Relaxed structures from a DFT study of the etch step (*O)3Si(OH) + HBr(g) → (*O)3SiBr + H2O(g) (HBr replacing OH) on amorphous SiO2 with 4.1 OH per nm²

They can include metastable forms and reference structures, such as a clean host or a free molecule. Learned potentials proposed many of the starting structures, and made any amorphous part.

A slab (BrH13O60Si29), relaxed in r2SCAN+rVV10 with the first 34 atoms held:
103
Lattice="12.0481 0 0 -0.1842 12.0409 0 0 0 25" pbc="T T F"
H 6.495 8.504 6
H 1.397 2.37 6.221
H 5.891 4.253 6.189
H 11.44 11.547 6.235
O 0.269 11.591 6.618
O 0.771 2.226 6.933
O 8.161 3.645 7.092
H 10.633 4.226 7.212
Si 6.606 3.958 7.436
Si 6.571 8.685 7.449
Si 0.771 0.764 7.654
O 7.192 10.182 7.744
H 2.94 4.14 7.884
Si 9.444 3.98 8.027
O 5.941 2.668 8.148
O 7.549 7.546 8.092
O 5.076 8.57 8.086
O 2.237 0.405 8.21
O 6.488 5.182 8.481
O 9.145 0.083 8.704
O 11.695 0.874 8.784
O 9.067 5.368 8.81
O 3.884 10.753 8.875
O 9.703 2.679 8.951
Si 7.654 6.183 8.968
Si 7.948 10.878 9.001
Si 3.326 0.06 9.347
Si 10.2 1.178 9.301
Si 4.285 9.267 9.312
O 8.806 9.659 9.647
O 2.968 8.441 9.835
O 6.863 11.426 10.101
O 5.329 9.28 10.562
O 2.308 11.819 10.685
Si 3.009 4.295 9.327
O 3.03 5.893 9.436
O 4.473 1.161 9.658
Si 5.356 2.516 9.661
O 4.377 3.744 9.989
O 1.798 3.599 10.148
O 7.338 6.414 10.545
Si 2.854 7.013 10.555
O 6.528 2.627 10.79
O 10.325 1.089 10.904
O 1.403 6.78 11.232
Si 9.199 9.487 11.22
O 11.726 3.255 11.541
O 10.672 10.027 11.522
O 4.138 7.018 11.562
Si 1.295 3.313 11.667
O 9 7.975 11.735
Si 7.092 11.484 11.703
O 9.032 3.181 11.759
Si 10.443 2.359 11.916
Si 4.951 8.394 11.906
Si 7.601 2.443 11.984
Si 7.658 7.091 11.97
Si 2.008 0.286 12.143
O 7.919 0.864 12.073
O 8.173 10.369 12.105
O 1.962 1.921 12.209
O 0.324 11.81 12.377
O 6.398 7.984 12.494
O 1.677 4.585 12.625
Si 1.156 6.134 12.705
O 5.84 11.281 12.704
O 3.953 9.243 12.842
Si 11.414 10.608 12.839
O 7.96 6.064 13.192
O 11.681 6.203 13.261
O 2.757 11.609 13.264
O 10.674 1.845 13.415
O 0.204 9.347 13.389
O 7.108 2.801 13.494
O 1.943 7.19 13.671
O 10.36 11.268 13.908
Si 3.345 10.255 13.954
Si 1.142 8.445 14.367
Si 5.923 11.253 14.352
Si 10.299 0.733 14.523
H 8.029 10.501 14.567
Si 8.242 6.462 14.744
Si 7.341 1.834 14.795
O 6.182 0.731 14.871
O 8.725 1.001 14.859
Si 11.311 6.452 14.85
O 2.268 9.478 14.882
O 7.135 10.291 14.863
O 4.562 10.646 14.93
O 9.763 6.907 14.957
H 7.118 8.414 15.157
O 7.19 7.471 15.382
O 0.138 7.723 15.409
O 11.666 5.08 15.584
H 7.496 4.243 15.66
O 8.125 5.063 15.661
O 11.192 0.854 15.848
O 7.169 2.858 16.056
H 11.003 1.593 16.446
H 11.224 4.724 16.376
H 8.843 4.752 16.371
H 7.822 2.773 16.79
Br 9.773 3.586 17.65

A slab (BrH13O60Si29), relaxed in r2SCAN+rVV10 with the first 34 atoms held:
103
Lattice="12.0481 0 0 -0.1842 12.0409 0 0 0 25" pbc="T T F"
H 6.495 8.504 6
H 1.397 2.37 6.221
H 5.891 4.253 6.189
H 11.44 11.547 6.235
O 0.269 11.591 6.618
O 0.771 2.226 6.933
O 8.161 3.645 7.092
H 10.633 4.226 7.212
Si 6.606 3.958 7.436
Si 6.571 8.685 7.449
Si 0.771 0.764 7.654
O 7.192 10.182 7.744
H 2.94 4.14 7.884
Si 9.444 3.98 8.027
O 5.941 2.668 8.148
O 7.549 7.546 8.092
O 5.076 8.57 8.086
O 2.237 0.405 8.21
O 6.488 5.182 8.481
O 9.145 0.083 8.704
O 11.695 0.874 8.784
O 9.067 5.368 8.81
O 3.884 10.753 8.875
O 9.703 2.679 8.951
Si 7.654 6.183 8.968
Si 7.948 10.878 9.001
Si 3.326 0.06 9.347
Si 10.2 1.178 9.301
Si 4.285 9.267 9.312
O 8.806 9.659 9.647
O 2.968 8.441 9.835
O 6.863 11.426 10.101
O 5.329 9.28 10.562
O 2.308 11.819 10.685
Si 3.013 4.295 9.332
O 3.008 5.891 9.463
O 4.472 1.164 9.661
Si 5.365 2.516 9.668
O 4.384 3.748 9.988
O 1.808 3.593 10.16
O 7.317 6.417 10.535
Si 2.849 7.021 10.575
O 6.532 2.626 10.805
O 10.347 1.088 10.902
Si 9.201 9.469 11.213
O 1.408 6.787 11.287
O 10.692 9.98 11.49
O 11.733 3.264 11.558
O 4.134 7.031 11.578
Si 1.3 3.307 11.675
O 8.999 7.956 11.712
Si 7.111 11.488 11.705
O 9.052 3.176 11.777
Si 10.458 2.348 11.923
Si 4.96 8.404 11.912
O 7.96 0.863 12.044
Si 7.616 2.437 11.998
Si 7.651 7.083 11.963
Si 2.014 0.28 12.143
O 8.187 10.363 12.101
O 1.955 1.913 12.221
O 0.339 11.777 12.365
O 6.408 8.002 12.488
O 1.69 4.57 12.652
O 5.871 11.322 12.732
Si 1.179 6.12 12.754
Si 11.437 10.561 12.801
O 3.971 9.261 12.853
O 7.927 6.048 13.168
O 0.246 9.304 13.349
O 2.77 11.623 13.269
O 10.722 1.804 13.41
O 11.715 6.141 13.361
O 7.139 2.768 13.515
O 1.969 7.166 13.727
O 10.371 11.205 13.859
Si 3.373 10.279 13.961
Si 1.18 8.454 14.371
Si 5.957 11.279 14.382
Si 10.33 0.664 14.49
H 8.03 10.431 14.539
Si 8.23 6.476 14.72
O 9.697 7.191 14.735
O 8.769 0.945 14.831
Si 7.409 1.838 14.838
Si 11.192 6.619 14.845
O 2.29 9.497 14.887
O 7.139 10.271 14.871
O 4.577 10.685 14.941
O 6.241 0.738 14.952
H 7.036 8.362 15.142
O 7.106 7.419 15.357
O 0.152 7.765 15.426
O 8.331 5.121 15.624
O 11.257 0.743 15.797
H 7.545 3.758 15.95
O 11.075 5.352 15.861
H 9.218 4.972 15.997
O 7.375 2.798 16.144
H 11.837 4.897 16.222
H 10.955 1.288 16.539
H 8.554 2.63 17.208
Br 9.76 2.679 18.087

A slab (BrH11O59Si29), relaxed in r2SCAN+rVV10 with the first 34 atoms held:
100
Lattice="12.0481 0 0 -0.1842 12.0409 0 0 0 25" pbc="T T F"
H 6.495 8.504 6
H 1.397 2.37 6.221
H 5.891 4.253 6.189
H 11.44 11.547 6.235
O 0.269 11.591 6.618
O 0.771 2.226 6.933
O 8.161 3.645 7.092
H 10.633 4.226 7.212
Si 6.606 3.958 7.436
Si 6.571 8.685 7.449
Si 0.771 0.764 7.654
O 7.192 10.182 7.744
H 2.94 4.14 7.884
Si 9.444 3.98 8.027
O 5.941 2.668 8.148
O 7.549 7.546 8.092
O 5.076 8.57 8.086
O 2.237 0.405 8.21
O 6.488 5.182 8.481
O 9.145 0.083 8.704
O 11.695 0.874 8.784
O 9.067 5.368 8.81
O 3.884 10.753 8.875
O 9.703 2.679 8.951
Si 7.654 6.183 8.968
Si 7.948 10.878 9.001
Si 3.326 0.06 9.347
Si 10.2 1.178 9.301
Si 4.285 9.267 9.312
O 8.806 9.659 9.647
O 2.968 8.441 9.835
O 6.863 11.426 10.101
O 5.329 9.28 10.562
O 2.308 11.819 10.685
Si 3.008 4.296 9.33
O 3.012 5.892 9.458
O 4.471 1.163 9.658
Si 5.359 2.516 9.665
O 4.376 3.744 9.989
O 1.797 3.599 10.156
O 7.302 6.467 10.511
Si 2.859 7.021 10.571
O 6.523 2.622 10.804
O 10.325 1.09 10.904
Si 9.191 9.473 11.217
O 1.415 6.792 11.277
O 10.669 10.016 11.492
O 11.722 3.262 11.555
O 4.143 7.025 11.573
Si 1.29 3.309 11.671
O 9.004 7.966 11.739
Si 7.086 11.485 11.706
O 9.025 3.162 11.78
Si 10.441 2.354 11.926
Si 4.977 8.393 11.92
Si 7.586 2.444 12.014
Si 7.667 7.065 11.959
Si 2.006 0.284 12.139
O 7.911 0.863 12.098
O 8.166 10.36 12.106
O 1.958 1.92 12.217
O 0.319 11.812 12.355
O 6.415 7.956 12.519
O 1.682 4.574 12.646
Si 1.168 6.124 12.736
O 5.831 11.274 12.699
Si 11.412 10.605 12.8
O 3.975 9.237 12.865
O 7.999 5.897 13
O 11.698 6.15 13.32
O 0.228 9.349 13.338
O 2.746 11.605 13.26
O 10.722 1.808 13.409
O 7.064 2.811 13.516
O 1.931 7.173 13.732
O 10.347 11.247 13.865
Si 3.363 10.267 13.958
H 7.871 10.142 14.245
Si 1.139 8.473 14.354
Si 5.941 11.27 14.353
Si 10.28 0.7 14.493
Si 8.492 5.725 14.534
O 9.154 4.24 14.675
Si 7.342 1.874 14.829
O 9.667 6.825 14.844
O 6.189 0.757 14.858
O 8.748 1.075 14.878
Si 11.244 6.533 14.856
O 2.269 9.491 14.883
O 7.177 10.379 14.868
O 4.555 10.701 14.938
H 9.922 4.194 15.261
O 0.078 7.8 15.391
O 7.264 6.022 15.531
O 11.202 0.784 15.818
O 11.475 5.255 15.853
H 6.889 5.269 15.998
H 0.3 5.105 16.22
H 10.851 1.236 16.586
Br 7.04 2.94 16.742

A slab (BrH11O59Si29), relaxed in r2SCAN+rVV10 with the first 34 atoms held:
100
Lattice="12.0481 0 0 -0.1842 12.0409 0 0 0 25" pbc="T T F"
H 6.495 8.504 6
H 1.397 2.37 6.221
H 5.891 4.253 6.189
H 11.44 11.547 6.235
O 0.269 11.591 6.618
O 0.771 2.226 6.933
O 8.161 3.645 7.092
H 10.633 4.226 7.212
Si 6.606 3.958 7.436
Si 6.571 8.685 7.449
Si 0.771 0.764 7.654
O 7.192 10.182 7.744
H 2.94 4.14 7.884
Si 9.444 3.98 8.027
O 5.941 2.668 8.148
O 7.549 7.546 8.092
O 5.076 8.57 8.086
O 2.237 0.405 8.21
O 6.488 5.182 8.481
O 9.145 0.083 8.704
O 11.695 0.874 8.784
O 9.067 5.368 8.81
O 3.884 10.753 8.875
O 9.703 2.679 8.951
Si 7.654 6.183 8.968
Si 7.948 10.878 9.001
Si 3.326 0.06 9.347
Si 10.2 1.178 9.301
Si 4.285 9.267 9.312
O 8.806 9.659 9.647
O 2.968 8.441 9.835
O 6.863 11.426 10.101
O 5.329 9.28 10.562
O 2.308 11.819 10.685
Si 3.007 4.294 9.331
O 3.004 5.89 9.461
O 4.471 1.163 9.659
Si 5.362 2.516 9.667
O 4.378 3.746 9.987
O 1.797 3.593 10.155
O 7.295 6.467 10.511
Si 2.854 7.021 10.573
O 6.523 2.622 10.809
O 10.33 1.093 10.905
Si 9.193 9.475 11.216
O 1.414 6.796 11.287
O 10.675 10.008 11.494
O 11.722 3.267 11.557
O 4.142 7.026 11.573
Si 1.291 3.308 11.671
O 8.998 7.967 11.734
Si 7.091 11.487 11.705
O 9.026 3.165 11.788
Si 10.441 2.357 11.927
Si 4.971 8.395 11.916
Si 7.587 2.442 12.023
Si 7.66 7.072 11.954
Si 2.008 0.284 12.139
O 7.92 0.862 12.089
O 8.173 10.364 12.104
O 1.955 1.918 12.217
O 0.324 11.804 12.362
O 6.407 7.957 12.526
O 1.691 4.572 12.642
Si 1.176 6.119 12.746
O 5.839 11.274 12.703
Si 11.415 10.598 12.803
O 3.97 9.239 12.861
O 7.98 5.913 13.011
O 11.707 6.14 13.336
O 0.229 9.341 13.344
O 2.755 11.611 13.261
O 10.725 1.81 13.409
O 7.072 2.796 13.526
O 1.939 7.174 13.736
O 10.346 11.239 13.866
Si 3.366 10.272 13.957
H 7.943 10.246 14.317
Si 1.148 8.474 14.358
Si 5.949 11.26 14.356
Si 10.286 0.697 14.491
Si 8.477 5.813 14.55
O 9.104 4.329 14.745
O 9.68 6.9 14.808
O 6.206 0.739 14.868
O 8.753 1.059 14.869
Si 7.347 1.875 14.854
Si 11.247 6.549 14.86
O 2.274 9.497 14.883
O 7.152 10.311 14.863
O 4.565 10.684 14.938
H 9.786 4.264 15.426
O 0.095 7.805 15.406
O 7.266 6.104 15.576
H 6.86 6.974 15.564
O 11.214 0.751 15.813
O 11.47 5.28 15.87
H 10.962 1.344 16.522
H 0.116 5.355 16.527
Br 7.071 2.955 16.735

A slab (BrH11O59Si29), relaxed in r2SCAN+rVV10 with the first 34 atoms held:
100
Lattice="12.0481 0 0 -0.1842 12.0409 0 0 0 25" pbc="T T F"
H 6.495 8.504 6
H 1.397 2.37 6.221
H 5.891 4.253 6.189
H 11.44 11.547 6.235
O 0.269 11.591 6.618
O 0.771 2.226 6.933
O 8.161 3.645 7.092
H 10.633 4.226 7.212
Si 6.606 3.958 7.436
Si 6.571 8.685 7.449
Si 0.771 0.764 7.654
O 7.192 10.182 7.744
H 2.94 4.14 7.884
Si 9.444 3.98 8.027
O 5.941 2.668 8.148
O 7.549 7.546 8.092
O 5.076 8.57 8.086
O 2.237 0.405 8.21
O 6.488 5.182 8.481
O 9.145 0.083 8.704
O 11.695 0.874 8.784
O 9.067 5.368 8.81
O 3.884 10.753 8.875
O 9.703 2.679 8.951
Si 7.654 6.183 8.968
Si 7.948 10.878 9.001
Si 3.326 0.06 9.347
Si 10.2 1.178 9.301
Si 4.285 9.267 9.312
O 8.806 9.659 9.647
O 2.968 8.441 9.835
O 6.863 11.426 10.101
O 5.329 9.28 10.562
O 2.308 11.819 10.685
Si 3.011 4.298 9.332
O 3.003 5.892 9.469
O 4.474 1.164 9.662
Si 5.362 2.517 9.666
O 4.383 3.748 9.989
O 1.804 3.589 10.151
O 7.312 6.464 10.517
Si 2.85 7.024 10.583
O 6.539 2.63 10.801
O 10.32 1.08 10.903
Si 9.202 9.48 11.215
O 1.412 6.792 11.3
O 11.734 3.249 11.548
O 10.676 10.032 11.489
O 4.142 7.029 11.577
Si 1.307 3.309 11.672
O 9.013 7.972 11.73
Si 7.088 11.475 11.706
Si 10.471 2.326 11.926
O 9.047 3.157 11.854
Si 4.97 8.399 11.92
Si 7.585 2.425 12.021
Si 7.668 7.088 11.96
Si 2.013 0.286 12.141
O 7.924 0.854 12.077
O 8.173 10.358 12.106
O 1.973 1.921 12.216
O 0.321 11.824 12.356
O 6.414 7.977 12.513
O 1.698 4.571 12.64
O 5.84 11.275 12.706
Si 1.172 6.115 12.764
Si 11.427 10.604 12.801
O 3.969 9.245 12.859
O 7.99 5.953 13.036
O 0.257 9.35 13.31
O 2.756 11.613 13.262
O 10.74 1.804 13.414
O 11.708 6.113 13.363
O 7.072 2.783 13.526
H 9.29 3.914 13.719
O 1.935 7.176 13.746
O 10.367 11.234 13.88
Si 3.364 10.272 13.961
H 7.89 10.133 14.259
Si 1.143 8.482 14.357
Si 5.951 11.251 14.362
Si 10.307 0.689 14.504
O 9.204 4.281 14.607
Si 8.535 5.766 14.559
O 8.764 1.056 14.85
O 6.202 0.734 14.878
Si 7.355 1.847 14.85
Si 11.286 6.517 14.911
O 9.709 6.848 14.879
O 2.27 9.504 14.885
O 7.179 10.347 14.87
O 4.562 10.688 14.94
O 0.074 7.846 15.395
O 7.382 6.023 15.65
O 11.232 0.762 15.82
H 6.824 5.278 15.889
O 11.683 5.3 15.908
H 11.188 1.558 16.355
Br 7.086 2.942 16.734
H 0.128 5.549 16.692

A slab (BrH11O59Si29), relaxed in r2SCAN+rVV10 with the first 34 atoms held:
100
Lattice="12.0481 0 0 -0.1842 12.0409 0 0 0 25" pbc="T T F"
H 6.495 8.504 6
H 1.397 2.37 6.221
H 5.891 4.253 6.189
H 11.44 11.547 6.236
O 0.269 11.59 6.618
O 0.771 2.226 6.933
O 8.161 3.645 7.092
H 10.634 4.226 7.212
Si 6.606 3.958 7.436
Si 6.571 8.685 7.449
Si 0.771 0.764 7.654
O 7.192 10.182 7.744
H 2.94 4.14 7.884
Si 9.444 3.98 8.027
O 5.941 2.668 8.148
O 7.549 7.546 8.092
O 5.076 8.57 8.086
O 2.237 0.405 8.21
O 6.488 5.182 8.481
O 9.145 0.083 8.704
O 11.695 0.874 8.784
O 9.067 5.368 8.81
O 3.884 10.753 8.875
O 9.703 2.679 8.951
Si 7.654 6.183 8.968
Si 7.948 10.878 9
Si 3.326 0.06 9.346
Si 10.2 1.178 9.301
Si 4.285 9.267 9.312
O 8.806 9.659 9.647
O 2.968 8.441 9.835
O 6.863 11.426 10.101
O 5.329 9.28 10.562
O 2.308 11.819 10.685
Si 3.01 4.295 9.329
O 3.009 5.891 9.457
O 4.471 1.164 9.659
Si 5.362 2.516 9.668
O 4.379 3.746 9.987
O 1.799 3.596 10.152
O 7.299 6.467 10.512
Si 2.857 7.02 10.57
O 6.521 2.622 10.811
O 10.334 1.1 10.905
Si 9.19 9.476 11.217
O 1.414 6.792 11.282
O 11.721 3.28 11.546
O 10.669 10.016 11.499
O 4.142 7.025 11.572
Si 1.291 3.311 11.667
O 9.001 7.967 11.736
Si 7.091 11.488 11.705
O 9.023 3.17 11.784
Si 10.442 2.37 11.919
Si 4.973 8.393 11.916
Si 7.587 2.44 12.023
Si 7.665 7.069 11.956
Si 2.005 0.285 12.138
O 7.927 0.861 12.077
O 8.168 10.361 12.106
O 1.949 1.918 12.213
O 0.321 11.805 12.365
O 6.408 7.953 12.525
O 1.694 4.572 12.642
Si 1.178 6.119 12.742
O 5.839 11.281 12.705
Si 11.411 10.601 12.808
O 3.973 9.238 12.861
O 7.99 5.911 13.011
O 11.715 6.137 13.341
O 0.222 9.341 13.347
O 2.752 11.61 13.26
O 10.737 1.83 13.402
O 7.073 2.783 13.527
O 1.945 7.176 13.729
O 10.347 11.243 13.881
Si 3.365 10.271 13.954
H 7.939 10.248 14.316
Si 1.146 8.469 14.354
Si 5.948 11.26 14.358
Si 10.3 0.722 14.479
Si 8.482 5.784 14.551
O 9.099 4.295 14.727
O 8.753 1.027 14.845
O 9.684 6.867 14.834
O 6.209 0.734 14.879
Si 7.358 1.864 14.858
Si 11.254 6.531 14.872
O 2.269 9.498 14.879
O 7.147 10.301 14.861
O 4.561 10.684 14.938
H 9.797 4.209 15.39
O 0.098 7.797 15.403
O 7.262 6.067 15.571
H 6.86 6.939 15.561
O 11.256 0.949 15.765
O 11.443 5.269 15.888
H 0.259 5.069 16.251
H 11.185 0.354 16.512
Br 7.096 2.935 16.742

A slab (BrH11O59Si29), relaxed in r2SCAN+rVV10 with the first 34 atoms held:
100
Lattice="12.0481 0 0 -0.1842 12.0409 0 0 0 25" pbc="T T F"
H 6.495 8.504 6
H 1.397 2.37 6.221
H 5.891 4.253 6.189
H 11.44 11.547 6.235
O 0.269 11.591 6.618
O 0.771 2.226 6.933
O 8.161 3.645 7.092
H 10.633 4.226 7.212
Si 6.606 3.958 7.436
Si 6.571 8.685 7.449
Si 0.771 0.764 7.654
O 7.192 10.182 7.744
H 2.94 4.14 7.884
Si 9.444 3.98 8.027
O 5.941 2.668 8.148
O 7.549 7.546 8.092
O 5.076 8.57 8.086
O 2.237 0.405 8.21
O 6.488 5.182 8.481
O 9.145 0.083 8.704
O 11.695 0.874 8.784
O 9.067 5.368 8.81
O 3.884 10.753 8.875
O 9.703 2.679 8.951
Si 7.654 6.183 8.968
Si 7.948 10.878 9.001
Si 3.326 0.06 9.347
Si 10.2 1.178 9.301
Si 4.285 9.267 9.312
O 8.806 9.659 9.647
O 2.968 8.441 9.835
O 6.863 11.426 10.101
O 5.329 9.28 10.562
O 2.308 11.819 10.685
Si 3.007 4.294 9.33
O 3.003 5.89 9.461
O 4.471 1.164 9.66
Si 5.362 2.517 9.667
O 4.378 3.746 9.987
O 1.797 3.591 10.153
O 7.299 6.467 10.512
Si 2.855 7.021 10.573
O 6.523 2.624 10.807
O 10.331 1.094 10.904
Si 9.19 9.478 11.217
O 1.415 6.797 11.289
O 10.67 10.019 11.498
O 11.722 3.268 11.554
O 4.143 7.025 11.572
Si 1.291 3.31 11.67
O 9 7.969 11.735
Si 7.09 11.489 11.705
O 9.026 3.166 11.787
Si 10.441 2.359 11.926
Si 4.973 8.393 11.916
Si 7.586 2.444 12.022
Si 7.664 7.071 11.956
Si 2.008 0.287 12.137
O 7.919 0.864 12.082
O 8.173 10.367 12.107
O 1.955 1.919 12.218
O 0.325 11.808 12.368
O 6.409 7.957 12.524
O 1.694 4.573 12.64
Si 1.178 6.118 12.747
O 5.839 11.275 12.704
Si 11.414 10.601 12.805
O 3.969 9.238 12.859
O 7.987 5.915 13.013
O 11.71 6.142 13.335
O 0.232 9.343 13.339
O 2.753 11.614 13.264
O 10.732 1.808 13.405
O 7.067 2.796 13.522
O 1.943 7.176 13.736
O 10.368 11.24 13.895
Si 3.368 10.272 13.953
H 7.949 10.26 14.339
Si 1.149 8.473 14.354
Si 5.95 11.263 14.358
Si 10.286 0.713 14.501
Si 8.488 5.81 14.552
O 9.113 4.324 14.73
O 9.686 6.902 14.812
O 6.206 0.74 14.869
O 8.748 1.056 14.851
Si 7.347 1.878 14.855
Si 11.254 6.546 14.862
O 2.268 9.506 14.881
O 7.146 10.305 14.868
O 4.563 10.686 14.938
H 9.772 4.225 15.428
O 0.093 7.814 15.404
O 7.279 6.104 15.581
H 6.936 7 15.628
O 11.116 0.893 15.875
O 11.506 5.272 15.85
H 11.921 0.394 16.011
H 0.008 5.4 16.624
Br 7.065 2.965 16.726
